Relaxed surfaces of SiCu2Te3 (Imm2)

Miller indices refer to the conventional cell with roughly a = 12.5 Å, b = 4.2 Å, c = 5.9 Å. A slab's termination, or an adsorbate's site, needn't be the most stable one. Unless it was free, the lattice is the bulk crystal's, which may come from another functional.

A (101) slab (12 Cu, 6 Si and 18 Te atoms), relaxed in r2SCAN+rVV10 with the first 16 atoms held:
36
Lattice="7.1952 0 0 -2.4663 8.0561 0 0 0 30.1825" pbc="T T F"
Cu 1.163 2.559 12.438
Cu -0.071 6.587 12.438
Te 3.565 3.294 12.916
Te 2.331 7.322 12.916
Si 4.828 1.478 14.35
Si 3.595 5.506 14.35
Te 0.013 2.207 14.69
Te -1.22 6.235 14.69
Cu 1.171 0.358 15.981
Cu -0.062 4.386 15.981
Te 3.564 1.091 16.487
Te 2.331 5.119 16.487
Cu 3.555 3.291 17.745
Cu 2.322 7.319 17.745
Te 5.957 4.027 18.223
Te 4.724 8.055 18.223
Te 0.177 6.673 7.501
Te 1.175 2.537 7.602
Cu 5.125 5.96 7.997
Si 1.145 4.688 8.992
Si 2.488 0.833 9.054
Te 4.876 1.504 9.189
Te 3.449 5.468 9.645
Cu 4.772 3.544 10.666
Cu 3.482 7.815 10.666
Te 1.186 0.356 11.169
Te -0.079 4.388 11.177
Si -0.099 2.16 19.689
Si -1.244 6.24 19.67
Te 2.319 2.919 19.949
Te 1.158 6.968 20.024
Cu 3.888 1.239 20.877
Cu 2.696 5.194 20.865
Cu 4.518 3.59 21.509
Te 6.118 1.718 21.943
Te 4.831 6.04 21.9

A (100) slab (6 Cu, 3 Si and 9 Te atoms), relaxed in r2SCAN+rVV10:
18
Lattice="4.2126 0 0 0 5.8678 0 0 0 30.92" pbc="T T F"
Te 0 1.397 7.03
Cu 2.106 2.543 7.739
Si 0 0.196 9.198
Te 2.106 4.485 9.282
Te 0 1.527 11.344
Cu 2.106 2.928 11.309
Te 2.106 4.451 13.357
Cu 0 5.861 13.381
Te 0 1.487 15.46
Si 2.106 3.076 15.46
Cu 0 5.861 17.539
Te 2.106 4.451 17.563
Te 0 1.527 19.576
Cu 2.106 2.928 19.612
Te 2.106 4.485 21.638
Si 0 0.196 21.722
Cu 2.106 2.543 23.181
Te 0 1.397 23.89

A (112) slab (10 Cu, 5 Si and 15 Te atoms), relaxed in r2SCAN+rVV10 with the first 10 atoms held:
30
Lattice="7.1952 0 0 -2.3363 9.0446 0 0 0 25.3137" pbc="T T F"
Cu 4.856 5.214 11.039
Te -1.115 7.433 11.093
Te 2.454 5.529 11.857
Si 1.191 3.217 11.953
Cu 4.848 1.353 12.617
Te 6.005 3.607 12.656
Cu -1.106 8.476 13.402
Te 2.455 1.65 13.456
Te 3.687 8.791 14.221
Si 2.424 6.478 14.317
Te 4.947 8.151 7.182
Si 3.644 6.035 7.396
Te 1.21 6.438 7.613
Cu 0.138 4.425 8.537
Te 4.842 4.228 8.66
Cu 3.656 2.141 9.263
Te 1.183 2.337 9.491
Si 4.819 9.002 9.576
Cu 1.218 7.001 10.126
Te 4.777 0.226 10.342
Te 0.002 6.793 14.924
Cu 5.973 4.519 15.075
Te 3.509 4.799 15.83
Cu 2.301 2.46 15.876
Si 5.944 0.712 16.69
Te -0.069 2.917 16.698
Cu 5.252 6.382 16.711
Cu -0.242 8.235 16.957
Te 3.615 1.071 17.549
Te 4.814 8.244 18.311

A (211) slab (10 Cu, 5 Si and 15 Te atoms), relaxed in r2SCAN+rVV10 with the first 10 atoms held:
30
Lattice="7.1952 0 0 1.1594 7.1297 0 0 0 28.4923" pbc="T T F"
Te 5.95 3.968 12.159
Cu 1.148 4.834 12.367
Te 7.108 0.12 13.127
Si 2.294 0.86 13.443
Te 2.324 3.405 14.132
Cu 4.726 4.252 14.36
Te 4.717 6.657 15.158
Cu 5.951 0.394 15.365
Te 5.875 2.81 16.126
Si 1.06 3.549 16.441
Te 3.994 1.553 7.043
Te 5.799 5.153 8.215
Si 5.473 2.576 8.695
Te 0.434 1.27 8.94
Cu 8.01 6.031 9.001
Cu 2.937 2.208 9.235
Te 2.375 4.486 10.179
Si 4.696 5.385 10.505
Cu 6.147 1.668 11.023
Te 3.674 0.717 11.227
Te 1.075 6.087 17.14
Cu 3.459 6.959 17.344
Te 2.344 2.23 18.165
Cu 4.826 2.939 18.443
Te 4.71 5.438 18.959
Si 7.036 6.285 19.505
Cu 0.621 2.807 19.892
Te 5.74 1.507 20.322
Cu 2.961 5.441 20.618
Te 7.932 4.863 21.366

A (312) slab (10 Cu, 5 Si and 15 Te atoms), relaxed in r2SCAN+rVV10 with the first 6 atoms held:
30
Lattice="7.1952 0 0 -0.0737 10.2669 0 0 0 22.703" pbc="T T F"
Cu 7.184 0.133 11.301
Te 7.108 2.666 11.322
Te 2.324 6.1 11.324
Cu 4.726 6.977 11.295
Si 2.294 3.465 11.408
Te 4.717 9.511 11.355
Te 6.81 2.817 6.689
Te 2.39 5.894 6.868
Te 4.613 9.581 7.319
Cu 6.874 0.607 7.764
Cu 1.721 3.574 7.752
Si 4.036 7.178 8.214
Cu 6.219 3.5 9.044
Cu 1.567 7.029 8.994
Te 3.61 2.8 9.242
Te 6.072 6.114 9.209
Te 1.107 9.52 9.247
Si 3.507 0.201 9.394
Te 5.849 6.091 13.381
Te 1.156 9.563 13.436
Te 3.581 2.742 13.454
Cu 6.081 3.57 13.479
Si 1.02 6.938 13.496
Cu 4.037 0.169 13.626
Si 6.321 0.334 14.605
Cu 1.606 3.728 14.7
Cu 4.27 7.226 14.919
Te 2.094 6.087 15.547
Te 6.872 2.507 15.682
Te 4.54 9.455 15.964

A (411) slab (10 Cu, 5 Si and 15 Te atoms), relaxed in r2SCAN+rVV10 with the first 12 atoms held:
30
Lattice="7.2233 0 0 1.3018 9.2503 0 0 0 25.5645" pbc="T T F"
Te 4.809 2.133 10.713
Cu 2.415 8.132 10.901
Te 7.265 7.5 11.528
Si 3.697 4.141 11.734
Te 1.18 3.56 12.263
Cu 4.725 0.285 12.445
Te 3.654 8.852 13.015
Cu 7.182 5.6 13.203
Te 4.809 4.968 13.83
Si 1.24 1.61 14.036
Te 5.946 1.028 14.565
Cu 3.57 7.004 14.747
Te 6.134 8.426 7.68
Te 7.12 4.552 8.235
Si 1.465 8.161 8.203
Cu 1.902 5.998 8.36
Cu 3.592 0.767 9.08
Te 1.152 0.944 9.165
Si 6.218 6.548 9.421
Te 3.72 6.065 10.049
Cu 7.143 2.93 10.169
Te 1.153 6.338 15.429
Cu 4.979 3.117 15.615
Te 2.433 2.547 16.024
Si 7.137 8.387 16.339
Cu 7.698 4.155 16.509
Te 4.81 7.647 16.934
Cu 1.958 0.33 17.127
Te 5.986 3.132 17.947
Te 6.962 0.394 18.277

A (011) slab (10 Cu, 5 Si and 15 Te atoms), relaxed in r2SCAN+rVV10 with the first 12 atoms held:
30
Lattice="7.1952 0 0 -3.5694 6.2474 0 0 0 28.8374" pbc="T T F"
Te 2.455 0.032 11.441
Te -1.19 2.147 11.441
Te 2.454 4.228 11.429
Cu 2.463 0.124 13.974
Cu -1.114 2.2 13.974
Si 2.424 4.176 14.065
Te 0.061 0.106 14.851
Te 3.688 2.157 14.863
Te 0.043 4.272 14.863
Cu 3.696 2.249 17.396
Cu 0.119 4.325 17.396
Si 0.031 0.054 17.487
Si 0.075 0.13 6.784
Cu 3.685 2.178 7.746
Cu 0.063 4.28 7.746
Te 4.959 0.089 7.96
Te -2.383 4.349 7.96
Te 1.232 2.123 8.103
Cu 4.846 0.067 10.507
Cu -2.346 4.24 10.507
Si 1.194 2.057 10.68
Te 1.279 2.203 18.219
Te 4.833 0.148 18.286
Te -2.269 4.27 18.286
Cu 4.837 0.045 20.851
Si 1.216 2.095 20.862
Cu -2.361 4.222 20.851
Te 2.43 0.054 21.708
Te -1.158 2.136 21.708
Te 2.407 4.147 21.692
